Relaxed structures from a DFT study of the reaction Ga (adatom) + Ge (top layer) → Ga (top layer) + Ge (adatom) (incorporation of an adatom) on clean Ge(001)-2×1

They can include metastable forms and reference structures, such as a clean host or a free molecule. Learned potentials proposed many of the starting structures, and made any amorphous part.

A slab (GaGe112H32, net moment 1 μB), relaxed in r2SCAN+rVV10 with the first 64 atoms held:
145
Lattice="16.001 0 0 0 16.001 0 0 0 25" pbc="T T F"
H 2 0.829 6
H 6 0.829 6
H 10.001 0.829 6
H 14.001 0.829 6
H 2 3.171 6
H 6 3.171 6
H 10.001 3.171 6
H 14.001 3.171 6
H 2 4.829 6
H 6 4.829 6
H 10.001 4.829 6
H 14.001 4.829 6
H 2 7.171 6
H 6 7.171 6
H 10.001 7.171 6
H 14.001 7.171 6
H 2 8.83 6
H 6 8.83 6
H 10.001 8.83 6
H 14.001 8.83 6
H 2 11.172 6
H 6 11.172 6
H 10.001 11.172 6
H 14.001 11.172 6
H 2 12.83 6
H 6 12.83 6
H 10.001 12.83 6
H 14.001 12.83 6
H 2 15.172 6
H 6 15.172 6
H 10.001 15.172 6
H 14.001 15.172 6
Ge 2 2 7
Ge 6 2 7
Ge 10.001 2 7
Ge 14.001 2 7
Ge 2 6 7
Ge 6 6 7
Ge 10.001 6 7
Ge 14.001 6 7
Ge 2 10.001 7
Ge 6 10.001 7
Ge 10.001 10.001 7
Ge 14.001 10.001 7
Ge 2 14.001 7
Ge 6 14.001 7
Ge 10.001 14.001 7
Ge 14.001 14.001 7
Ge 0 2 8.414
Ge 4 2 8.414
Ge 8.001 2 8.414
Ge 12.001 2 8.414
Ge 0 6 8.414
Ge 4 6 8.414
Ge 8.001 6 8.414
Ge 12.001 6 8.414
Ge 0 10.001 8.414
Ge 4 10.001 8.414
Ge 8.001 10.001 8.414
Ge 12.001 10.001 8.414
Ge 0 14.001 8.414
Ge 4 14.001 8.414
Ge 8.001 14.001 8.414
Ge 12.001 14.001 8.414
Ge 4.066 0 9.823
Ge 7.997 0.002 9.834
Ge 12.058 0.001 9.831
Ge 15.982 0.004 9.833
Ge 4.008 3.997 9.817
Ge 7.93 3.996 9.818
Ge 12.01 3.999 9.82
Ge 15.951 3.993 9.808
Ge -0.002 8.008 9.811
Ge 4.068 8.002 9.827
Ge 7.974 8.007 9.823
Ge 12.037 7.998 9.832
Ge 4.019 12.002 9.822
Ge 7.952 11.996 9.835
Ge 12.016 11.999 9.825
Ge 15.941 12.002 9.823
Ge 2.035 0.003 11.144
Ge 1.967 3.998 11.141
Ge 9.963 3.97 11.137
Ge 2.033 8.003 11.144
Ge 1.973 12.004 11.14
Ge 10.038 0.007 11.176
Ge 10 8.006 11.169
Ge 9.99 11.977 11.169
Ge 6.032 -0.001 11.329
Ge 14.021 0.014 11.344
Ge 5.957 3.987 11.316
Ge 13.989 3.973 11.291
Ge 6.029 8.007 11.344
Ge 14.036 8.025 11.288
Ge 5.973 12.004 11.327
Ge 13.972 12.014 11.328
Ge 2.004 2.003 12.537
Ge 1.981 6 12.528
Ge 9.818 5.968 12.5
Ge 2.01 10.005 12.531
Ge 2.004 14.002 12.531
Ge 10.002 13.987 12.543
Ge 10.031 2.009 12.575
Ge 9.988 9.988 12.597
Ge 14.067 5.999 12.679
Ge 6.013 1.997 12.787
Ge 13.987 2.017 12.816
Ge 5.976 5.977 12.772
Ge 6.017 10.022 12.801
Ge 14.032 10.006 12.78
Ge 6.009 14.002 12.793
Ge 14.003 14.009 12.799
Ge 11.897 6.053 13.801
Ge 3.924 1.872 14.128
Ge 0.086 2.136 14.127
Ge 8.092 2.139 14.136
Ge 0.071 5.872 14.133
Ge 3.896 6.122 14.111
Ge 3.922 9.873 14.124
Ge 0.102 10.139 14.127
Ge 0.093 13.878 14.127
Ge 8.094 13.887 14.138
Ge 3.918 14.13 14.126
Ge 11.917 14.163 14.139
Ge 11.903 1.967 14.184
Ge 7.999 5.792 14.184
Ge 11.97 9.95 14.163
Ge 8.079 10.17 14.179
Ge 0.991 0.008 14.913
Ge 8.997 0.017 14.895
Ge 3.007 3.995 14.916
Ge 0.983 8.002 14.907
Ga 8.722 7.962 14.928
Ge 3.018 12.001 14.914
Ge 10.992 12.058 14.977
Ge 11.077 4.101 15.203
Ge 11.205 7.902 15.353
Ge 3.381 0.001 15.738
Ge 11.371 0.04 15.744
Ge 0.608 4.001 15.747
Ge 3.374 7.993 15.729
Ge 0.627 12.009 15.744
Ge 8.557 3.975 15.805
Ge 8.598 12.042 15.779
Ge 12.356 5.935 16.393

A slab (GaGe112H32, net moment 1 μB), relaxed in r2SCAN+rVV10 with the first 64 atoms held:
145
Lattice="16.001 0 0 0 16.001 0 0 0 25" pbc="T T F"
H 2 0.829 6
H 6 0.829 6
H 10.001 0.829 6
H 14.001 0.829 6
H 2 3.171 6
H 6 3.171 6
H 10.001 3.171 6
H 14.001 3.171 6
H 2 4.829 6
H 6 4.829 6
H 10.001 4.829 6
H 14.001 4.829 6
H 2 7.171 6
H 6 7.171 6
H 10.001 7.171 6
H 14.001 7.171 6
H 2 8.83 6
H 6 8.83 6
H 10.001 8.83 6
H 14.001 8.83 6
H 2 11.172 6
H 6 11.172 6
H 10.001 11.172 6
H 14.001 11.172 6
H 2 12.83 6
H 6 12.83 6
H 10.001 12.83 6
H 14.001 12.83 6
H 2 15.172 6
H 6 15.172 6
H 10.001 15.172 6
H 14.001 15.172 6
Ge 2 2 7
Ge 6 2 7
Ge 10.001 2 7
Ge 14.001 2 7
Ge 2 6 7
Ge 6 6 7
Ge 10.001 6 7
Ge 14.001 6 7
Ge 2 10.001 7
Ge 6 10.001 7
Ge 10.001 10.001 7
Ge 14.001 10.001 7
Ge 2 14.001 7
Ge 6 14.001 7
Ge 10.001 14.001 7
Ge 14.001 14.001 7
Ge 0 2 8.414
Ge 4 2 8.414
Ge 8.001 2 8.414
Ge 12.001 2 8.414
Ge 0 6 8.414
Ge 4 6 8.414
Ge 8.001 6 8.414
Ge 12.001 6 8.414
Ge 0 10.001 8.414
Ge 4 10.001 8.414
Ge 8.001 10.001 8.414
Ge 12.001 10.001 8.414
Ge 0 14.001 8.414
Ge 4 14.001 8.414
Ge 8.001 14.001 8.414
Ge 12.001 14.001 8.414
Ge 12.01 0.001 9.828
Ge 4.055 3.996 9.815
Ge 7.992 4.005 9.83
Ge 12.051 4.004 9.832
Ge 15.978 4 9.829
Ge 4.023 8 9.828
Ge 7.946 7.996 9.825
Ge 12.01 8.002 9.828
Ge 15.955 7.993 9.808
Ge -0.001 12.008 9.813
Ge 4.058 12.005 9.816
Ge 7.97 12.008 9.819
Ge 12.045 11.998 9.818
Ge 4.026 15.999 9.831
Ge 7.953 15.997 9.838
Ge 15.939 15.998 9.825
Ge 1.972 0 11.141
Ge 2.028 4 11.142
Ge 1.974 8 11.142
Ge 2.033 12.005 11.145
Ge 10.013 12.044 11.138
Ge 10.027 4.036 11.178
Ge 9.97 8.005 11.167
Ge 9.985 15.999 11.179
Ge 6.019 3.979 11.311
Ge 14.019 3.997 11.339
Ge 5.984 8 11.335
Ge 13.993 7.967 11.294
Ge 6.009 12.022 11.323
Ge 14.034 12.017 11.286
Ge 5.983 15.983 11.345
Ge 13.966 15.998 11.33
Ge 1.999 2 12.53
Ge 10.002 2.02 12.547
Ge 2.004 6.001 12.531
Ge 1.981 10.001 12.53
Ge 9.822 10.047 12.497
Ge 2.008 14.005 12.537
Ge 10.045 6.033 12.6
Ge 9.972 14.002 12.581
Ge 14.067 10.001 12.683
Ge 6 1.992 12.793
Ge 13.998 1.99 12.798
Ge 5.982 5.972 12.76
Ge 14.003 5.995 12.806
Ge 5.973 10.019 12.769
Ge 6.046 13.996 12.83
Ge 14.012 13.985 12.784
Ge 11.897 9.914 13.807
Ge 8.079 1.819 14.145
Ge 0.088 1.863 14.128
Ge 3.91 2.118 14.126
Ge 11.91 2.102 14.139
Ge 3.914 5.86 14.126
Ge 8.037 5.952 14.137
Ge 0.094 6.122 14.121
Ge 0.072 9.865 14.135
Ge 3.896 10.129 14.115
Ge 3.929 13.862 14.127
Ge 0.091 14.126 14.127
Ge 11.942 5.897 14.194
Ge 7.995 10.218 14.176
Ge 11.94 13.893 14.167
Ge 8.136 13.969 14.189
Ge 9.054 3.904 14.926
Ge 0.99 3.991 14.913
Ge 3.015 7.994 14.908
Ga 8.854 8.095 14.938
Ge 0.98 11.994 14.914
Ge 3.013 15.985 14.913
Ge 10.946 15.99 14.953
Ge 10.991 11.842 15.225
Ge 11.314 8.03 15.343
Ge 3.379 3.989 15.74
Ge 0.616 7.989 15.741
Ge 3.371 11.993 15.739
Ge 8.577 15.933 15.719
Ge 0.621 15.995 15.745
Ge 11.428 3.979 15.769
Ge 8.481 12.051 15.793
Ge 12.345 10.053 16.405

A slab (GaGe112H32, net moment 1 μB), relaxed in r2SCAN+rVV10 with the first 64 atoms held:
145
Lattice="16.001 0 0 0 16.001 0 0 0 25" pbc="T T F"
H 2 0.829 6
H 6 0.829 6
H 10.001 0.829 6
H 14.001 0.829 6
H 2 3.171 6
H 6 3.171 6
H 10.001 3.171 6
H 14.001 3.171 6
H 2 4.829 6
H 6 4.829 6
H 10.001 4.829 6
H 14.001 4.829 6
H 2 7.171 6
H 6 7.171 6
H 10.001 7.171 6
H 14.001 7.171 6
H 2 8.83 6
H 6 8.83 6
H 10.001 8.83 6
H 14.001 8.83 6
H 2 11.172 6
H 6 11.172 6
H 10.001 11.172 6
H 14.001 11.172 6
H 2 12.83 6
H 6 12.83 6
H 10.001 12.83 6
H 14.001 12.83 6
H 2 15.172 6
H 6 15.172 6
H 10.001 15.172 6
H 14.001 15.172 6
Ge 2 2 7
Ge 6 2 7
Ge 10.001 2 7
Ge 14.001 2 7
Ge 2 6 7
Ge 6 6 7
Ge 10.001 6 7
Ge 14.001 6 7
Ge 2 10.001 7
Ge 6 10.001 7
Ge 10.001 10.001 7
Ge 14.001 10.001 7
Ge 2 14.001 7
Ge 6 14.001 7
Ge 10.001 14.001 7
Ge 14.001 14.001 7
Ge 0 2 8.414
Ge 4 2 8.414
Ge 8.001 2 8.414
Ge 12.001 2 8.414
Ge 0 6 8.414
Ge 4 6 8.414
Ge 8.001 6 8.414
Ge 12.001 6 8.414
Ge 0 10.001 8.414
Ge 4 10.001 8.414
Ge 8.001 10.001 8.414
Ge 12.001 10.001 8.414
Ge 0 14.001 8.414
Ge 4 14.001 8.414
Ge 8.001 14.001 8.414
Ge 12.001 14.001 8.414
Ge 4.026 0.001 9.831
Ge 7.953 0.004 9.838
Ge 15.94 0.003 9.825
Ge -0.002 3.994 9.813
Ge 4.058 3.996 9.816
Ge 7.969 3.993 9.818
Ge 12.045 4.002 9.817
Ge 4.023 8 9.828
Ge 7.946 8.005 9.825
Ge 12.01 7.999 9.828
Ge 15.955 8.009 9.808
Ge 4.054 12.005 9.816
Ge 7.991 11.997 9.83
Ge 12.05 11.997 9.833
Ge 15.978 12.001 9.829
Ge 12.01 15.999 9.829
Ge 1.972 0.001 11.141
Ge 2.033 3.999 11.145
Ge 10.012 3.957 11.137
Ge 1.974 8.003 11.142
Ge 2.028 12.004 11.142
Ge 9.984 0.001 11.18
Ge 9.971 7.995 11.166
Ge 10.026 11.966 11.179
Ge 5.983 0.018 11.345
Ge 13.967 0.003 11.33
Ge 6.009 3.978 11.323
Ge 14.033 3.985 11.285
Ge 5.984 8 11.336
Ge 13.993 8.034 11.294
Ge 6.018 12.021 11.311
Ge 14.018 12.004 11.339
Ge 2.008 1.998 12.534
Ge 1.981 6.003 12.531
Ge 9.822 5.953 12.495
Ge 2.004 10.003 12.529
Ge 1.999 14.003 12.533
Ge 9.972 2.001 12.579
Ge 10.045 9.967 12.598
Ge 10.002 13.981 12.551
Ge 14.066 6.001 12.682
Ge 6.046 2.005 12.831
Ge 14.014 2.016 12.784
Ge 5.974 5.981 12.769
Ge 5.981 10.028 12.762
Ge 14.003 10.007 12.807
Ge 6 14.008 12.792
Ge 13.998 14.011 12.797
Ge 11.897 6.087 13.806
Ge 0.092 1.871 14.126
Ge 3.927 2.138 14.126
Ge 3.898 5.872 14.116
Ge 0.071 6.132 14.135
Ge 0.095 9.875 14.121
Ge 8.037 10.048 14.136
Ge 3.912 10.142 14.126
Ge 3.912 13.883 14.128
Ge 11.912 13.9 14.141
Ge 0.086 14.134 14.129
Ge 8.077 14.182 14.148
Ge 8.136 2.033 14.189
Ge 11.94 2.109 14.164
Ge 7.996 5.782 14.175
Ge 11.942 10.106 14.194
Ge 3.012 0.015 14.914
Ge 0.98 4.002 14.913
Ga 8.853 7.906 14.936
Ge 3.014 8.006 14.908
Ge 0.99 12.005 14.914
Ge 9.053 12.097 14.926
Ge 10.947 0.012 14.954
Ge 10.995 4.16 15.225
Ge 11.314 7.971 15.34
Ge 0.62 0.002 15.745
Ge 8.578 0.068 15.718
Ge 3.37 4.008 15.738
Ge 0.616 8.008 15.741
Ge 3.379 12.011 15.741
Ge 8.484 3.948 15.793
Ge 11.427 12.022 15.769
Ge 12.343 5.95 16.407

A slab (GaGe112H32, net moment 1 μB), relaxed in r2SCAN+rVV10 with the first 64 atoms held:
145
Lattice="16.001 0 0 0 16.001 0 0 0 25" pbc="T T F"
H 2 0.829 6
H 6 0.829 6
H 10.001 0.829 6
H 14.001 0.829 6
H 2 3.171 6
H 6 3.171 6
H 10.001 3.171 6
H 14.001 3.171 6
H 2 4.829 6
H 6 4.829 6
H 10.001 4.829 6
H 14.001 4.829 6
H 2 7.171 6
H 6 7.171 6
H 10.001 7.171 6
H 14.001 7.171 6
H 2 8.83 6
H 6 8.83 6
H 10.001 8.83 6
H 14.001 8.83 6
H 2 11.172 6
H 6 11.172 6
H 10.001 11.172 6
H 14.001 11.172 6
H 2 12.83 6
H 6 12.83 6
H 10.001 12.83 6
H 14.001 12.83 6
H 2 15.172 6
H 6 15.172 6
H 10.001 15.172 6
H 14.001 15.172 6
Ge 2 2 7
Ge 6 2 7
Ge 10.001 2 7
Ge 14.001 2 7
Ge 2 6 7
Ge 6 6 7
Ge 10.001 6 7
Ge 14.001 6 7
Ge 2 10.001 7
Ge 6 10.001 7
Ge 10.001 10.001 7
Ge 14.001 10.001 7
Ge 2 14.001 7
Ge 6 14.001 7
Ge 10.001 14.001 7
Ge 14.001 14.001 7
Ge 0 2 8.414
Ge 4 2 8.414
Ge 8.001 2 8.414
Ge 12.001 2 8.414
Ge 0 6 8.414
Ge 4 6 8.414
Ge 8.001 6 8.414
Ge 12.001 6 8.414
Ge 0 10.001 8.414
Ge 4 10.001 8.414
Ge 8.001 10.001 8.414
Ge 12.001 10.001 8.414
Ge 0 14.001 8.414
Ge 4 14.001 8.414
Ge 8.001 14.001 8.414
Ge 12.001 14.001 8.414
Ge 4.01 0.002 9.819
Ge 7.932 0.002 9.822
Ge 12.012 -0.001 9.823
Ge 15.951 0.009 9.807
Ge 4.053 3.997 9.816
Ge 7.999 3.998 9.837
Ge 12.044 4.001 9.842
Ge 15.971 3.994 9.833
Ge 4.022 8 9.827
Ge 7.968 8.008 9.842
Ge 12.018 8.004 9.837
Ge 15.937 8.001 9.826
Ge 0.004 11.992 9.803
Ge 4.052 12.004 9.811
Ge 7.978 11.996 9.817
Ge 12.048 11.999 9.822
Ge 1.967 0.002 11.14
Ge 9.962 0.04 11.144
Ge 2.025 3.996 11.141
Ge 1.973 7.996 11.141
Ge 2.032 12.002 11.143
Ge 10.027 3.995 11.205
Ge 9.995 8.013 11.203
Ge 10.01 11.998 11.151
Ge 5.961 0.013 11.321
Ge 13.992 0.029 11.293
Ge 6.02 3.986 11.307
Ge 5.989 8 11.33
Ge 13.976 7.989 11.346
Ge 6.013 12.016 11.303
Ge 14.05 11.971 11.273
Ge 14.012 3.975 11.351
Ge 1.998 1.998 12.535
Ge 2.002 5.996 12.53
Ge 2.012 9.998 12.525
Ge 1.979 14.003 12.529
Ge 9.909 14.018 12.494
Ge 10.043 1.986 12.599
Ge 10.029 6.013 12.603
Ge 10.063 10.037 12.602
Ge 14.067 13.989 12.652
Ge 6.008 2.007 12.791
Ge 13.968 1.974 12.837
Ge 5.986 5.979 12.762
Ge 14.002 5.977 12.802
Ge 5.978 10.025 12.757
Ge 14.034 10.014 12.787
Ge 5.965 14.01 12.766
Ge 11.941 13.963 13.842
Ge 8.084 1.826 14.141
Ge 0.082 1.86 14.127
Ge 3.915 2.133 14.125
Ge 3.916 5.867 14.119
Ge 0.093 6.119 14.121
Ge 0.107 9.864 14.119
Ge 8.036 10.03 14.129
Ge 3.914 10.142 14.126
Ge 3.891 13.885 14.115
Ge 0.057 14.125 14.121
Ge 8.028 14.231 14.122
Ge 11.891 1.97 14.232
Ge 11.942 5.88 14.169
Ge 8.021 5.972 14.165
Ge 11.99 10.06 14.184
Ge 2.999 0.01 14.915
Ge 9.056 3.912 14.907
Ge 0.988 3.988 14.914
Ge 3.028 8.001 14.904
Ge 0.976 12.003 14.906
Ge 8.942 12.129 14.889
Ga 9.057 7.996 15.007
Ge 11.487 7.974 15.414
Ge 11.101 15.877 15.389
Ge 11.37 12.115 15.506
Ge 3.379 4.001 15.738
Ge 11.417 3.96 15.728
Ge 0.637 7.992 15.732
Ge 3.369 12.018 15.736
Ge 0.599 15.99 15.741
Ge 8.568 15.996 15.792
Ge 12.674 14.188 16.295

A slab (GaGe112H32, net moment 1 μB), relaxed in r2SCAN+rVV10 with the first 64 atoms held:
145
Lattice="16.001 0 0 0 16.001 0 0 0 25" pbc="T T F"
H 2 0.829 6
H 6 0.829 6
H 10.001 0.829 6
H 14.001 0.829 6
H 2 3.171 6
H 6 3.171 6
H 10.001 3.171 6
H 14.001 3.171 6
H 2 4.829 6
H 6 4.829 6
H 10.001 4.829 6
H 14.001 4.829 6
H 2 7.171 6
H 6 7.171 6
H 10.001 7.171 6
H 14.001 7.171 6
H 2 8.83 6
H 6 8.83 6
H 10.001 8.83 6
H 14.001 8.83 6
H 2 11.172 6
H 6 11.172 6
H 10.001 11.172 6
H 14.001 11.172 6
H 2 12.83 6
H 6 12.83 6
H 10.001 12.83 6
H 14.001 12.83 6
H 2 15.172 6
H 6 15.172 6
H 10.001 15.172 6
H 14.001 15.172 6
Ge 2 2 7
Ge 6 2 7
Ge 10.001 2 7
Ge 14.001 2 7
Ge 2 6 7
Ge 6 6 7
Ge 10.001 6 7
Ge 14.001 6 7
Ge 2 10.001 7
Ge 6 10.001 7
Ge 10.001 10.001 7
Ge 14.001 10.001 7
Ge 2 14.001 7
Ge 6 14.001 7
Ge 10.001 14.001 7
Ge 14.001 14.001 7
Ge 0 2 8.414
Ge 4 2 8.414
Ge 8.001 2 8.414
Ge 12.001 2 8.414
Ge 0 6 8.414
Ge 4 6 8.414
Ge 8.001 6 8.414
Ge 12.001 6 8.414
Ge 0 10.001 8.414
Ge 4 10.001 8.414
Ge 8.001 10.001 8.414
Ge 12.001 10.001 8.414
Ge 0 14.001 8.414
Ge 4 14.001 8.414
Ge 8.001 14.001 8.414
Ge 12.001 14.001 8.414
Ge 4.06 -0.001 9.832
Ge 12.06 0 9.82
Ge 15.991 0 9.838
Ge 4.026 4.005 9.831
Ge 7.95 4 9.827
Ge 12.007 3.998 9.821
Ge 15.941 4.005 9.832
Ge 4.071 8.002 9.827
Ge 8.014 7.994 9.818
Ge 12.041 7.998 9.829
Ge 15.961 7.995 9.816
Ge 4.023 12 9.823
Ge 7.963 12.007 9.81
Ge 12.002 12.003 9.817
Ge 15.927 12.004 9.818
Ge 7.983 15.998 9.827
Ge 10.03 -0.001 11.142
Ge 2.012 7.999 11.117
Ge 1.963 12.046 11.127
Ge 2.038 0 11.173
Ge 1.978 4.01 11.157
Ge 9.977 4.01 11.158
Ge 10.03 7.998 11.187
Ge 9.976 11.987 11.158
Ge 14.024 -0.001 11.33
Ge 5.98 3.994 11.337
Ge 13.965 3.991 11.322
Ge 6.058 7.979 11.31
Ge 14.01 7.993 11.328
Ge 6 12.02 11.296
Ge 13.956 12.014 11.313
Ge 6.022 15.984 11.341
Ge 10.003 1.996 12.526
Ge 1.882 10.016 12.465
Ge 10.002 14.001 12.525
Ge 1.999 2.018 12.559
Ge 2.022 6.039 12.552
Ge 9.968 5.985 12.57
Ge 9.949 10.011 12.572
Ge 2.023 13.999 12.576
Ge 6.146 10.009 12.705
Ge 6.022 1.987 12.793
Ge 13.98 1.997 12.793
Ge 6.101 5.992 12.804
Ge 13.949 5.984 12.785
Ge 13.921 10.012 12.757
Ge 6.004 13.98 12.813
Ge 13.985 14.001 12.79
Ge 3.95 9.958 13.793
Ge 3.939 1.813 14.139
Ge 11.896 1.881 14.134
Ge 0.071 2.106 14.132
Ge 8.102 2.117 14.133
Ge 0.056 5.817 14.1
Ge 3.984 6.009 14.11
Ge 0.003 10.194 14.096
Ge 0.073 13.855 14.128
Ge 8.098 13.865 14.129
Ge 11.898 14.117 14.13
Ge 8.124 5.908 14.217
Ge 11.895 6.155 14.166
Ge 11.882 9.847 14.157
Ge 8.098 10.075 14.222
Ge 3.91 14.026 14.17
Ge 0.76 8.018 14.85
Ge 10.992 4.014 14.923
Ge 10.984 11.987 14.921
Ge 0.985 15.974 14.908
Ge 8.993 15.989 14.901
Ge 3.003 3.914 14.961
Ga 9.087 7.994 15.068
Ge 3.072 11.891 15.179
Ge 3.217 8.065 15.288
Ge 0.6 3.979 15.747
Ge 8.615 3.971 15.75
Ge 8.602 12.015 15.745
Ge 3.365 15.943 15.742
Ge 11.379 15.997 15.74
Ge 11.512 8.006 15.828
Ge 0.553 11.979 15.773
Ge 4.273 10.034 16.425

A slab (GaGe112H32, net moment 1 μB), relaxed in r2SCAN+rVV10 with the first 64 atoms held:
145
Lattice="16.001 0 0 0 16.001 0 0 0 25" pbc="T T F"
H 2 0.829 6
H 6 0.829 6
H 10.001 0.829 6
H 14.001 0.829 6
H 2 3.171 6
H 6 3.171 6
H 10.001 3.171 6
H 14.001 3.171 6
H 2 4.829 6
H 6 4.829 6
H 10.001 4.829 6
H 14.001 4.829 6
H 2 7.171 6
H 6 7.171 6
H 10.001 7.171 6
H 14.001 7.171 6
H 2 8.83 6
H 6 8.83 6
H 10.001 8.83 6
H 14.001 8.83 6
H 2 11.172 6
H 6 11.172 6
H 10.001 11.172 6
H 14.001 11.172 6
H 2 12.83 6
H 6 12.83 6
H 10.001 12.83 6
H 14.001 12.83 6
H 2 15.172 6
H 6 15.172 6
H 10.001 15.172 6
H 14.001 15.172 6
Ge 2 2 7
Ge 6 2 7
Ge 10.001 2 7
Ge 14.001 2 7
Ge 2 6 7
Ge 6 6 7
Ge 10.001 6 7
Ge 14.001 6 7
Ge 2 10.001 7
Ge 6 10.001 7
Ge 10.001 10.001 7
Ge 14.001 10.001 7
Ge 2 14.001 7
Ge 6 14.001 7
Ge 10.001 14.001 7
Ge 14.001 14.001 7
Ge 0 2 8.414
Ge 4 2 8.414
Ge 8.001 2 8.414
Ge 12.001 2 8.414
Ge 0 6 8.414
Ge 4 6 8.414
Ge 8.001 6 8.414
Ge 12.001 6 8.414
Ge 0 10.001 8.414
Ge 4 10.001 8.414
Ge 8.001 10.001 8.414
Ge 12.001 10.001 8.414
Ge 0 14.001 8.414
Ge 4 14.001 8.414
Ge 8.001 14.001 8.414
Ge 12.001 14.001 8.414
Ge 7.986 0.001 9.817
Ge 12.054 0.001 9.821
Ge 4.013 4 9.838
Ge 7.945 4.001 9.827
Ge 12.012 4.002 9.831
Ge 15.94 4.001 9.833
Ge 4.088 7.997 9.825
Ge 8.004 7.999 9.828
Ge 12.032 7.993 9.817
Ge 15.981 8.001 9.825
Ge 4.041 12.006 9.815
Ge 7.952 12.002 9.822
Ge 11.992 12.008 9.808
Ge 15.943 11.999 9.819
Ge 4.057 15.996 9.831
Ge 15.976 15.996 9.831
Ge 10.024 0.005 11.141
Ge 2.043 7.952 11.126
Ge 1.992 12 11.121
Ge 1.963 4.001 11.171
Ge 9.973 4.015 11.158
Ge 10.029 7.995 11.183
Ge 9.974 11.987 11.159
Ge 2.019 15.993 11.159
Ge 6.03 0.013 11.324
Ge 14.019 0.017 11.335
Ge 5.977 4.012 11.333
Ge 13.975 4.02 11.34
Ge 6.056 7.985 11.337
Ge 13.999 7.972 11.296
Ge 5.988 12 11.328
Ge 13.954 12.022 11.285
Ge 9.995 2 12.528
Ge 2.119 9.981 12.466
Ge 9.99 14.005 12.518
Ge 1.997 1.984 12.559
Ge 1.978 6 12.577
Ge 9.961 5.988 12.576
Ge 9.971 10.008 12.567
Ge 1.974 13.963 12.551
Ge 13.874 10.003 12.68
Ge 6.011 2.009 12.789
Ge 13.97 2.018 12.798
Ge 6.046 5.993 12.819
Ge 13.98 6.015 12.822
Ge 6.096 10 12.78
Ge 6.029 14.013 12.776
Ge 13.932 14.001 12.776
Ge 0.052 10.043 13.796
Ge 3.921 1.899 14.132
Ge 11.885 1.899 14.136
Ge 8.089 2.139 14.133
Ge 0.055 2.194 14.139
Ge 3.934 6.146 14.123
Ge 3.999 9.801 14.097
Ge 8.098 13.884 14.13
Ge 0.02 13.992 14.119
Ge 11.869 14.131 14.137
Ge 3.932 14.179 14.105
Ge 8.1 5.925 14.206
Ge 0.084 5.972 14.163
Ge 11.9 6.168 14.164
Ge 11.899 9.848 14.168
Ge 8.116 10.079 14.203
Ge 8.985 0.015 14.902
Ge 3.011 4.034 14.91
Ge 10.985 4.036 14.924
Ge 3.231 11.974 14.852
Ge 10.987 11.987 14.916
Ge 0.99 0.095 14.963
Ga 9.09 7.999 15.072
Ge 0.927 8.1 15.177
Ge 0.775 11.931 15.297
Ge 3.394 0.024 15.748
Ge 11.372 0.015 15.746
Ge 8.608 3.996 15.744
Ge 0.63 4.063 15.742
Ge 8.609 12.016 15.735
Ge 3.444 8.016 15.772
Ge 11.521 8.007 15.834
Ge 15.709 9.949 16.418
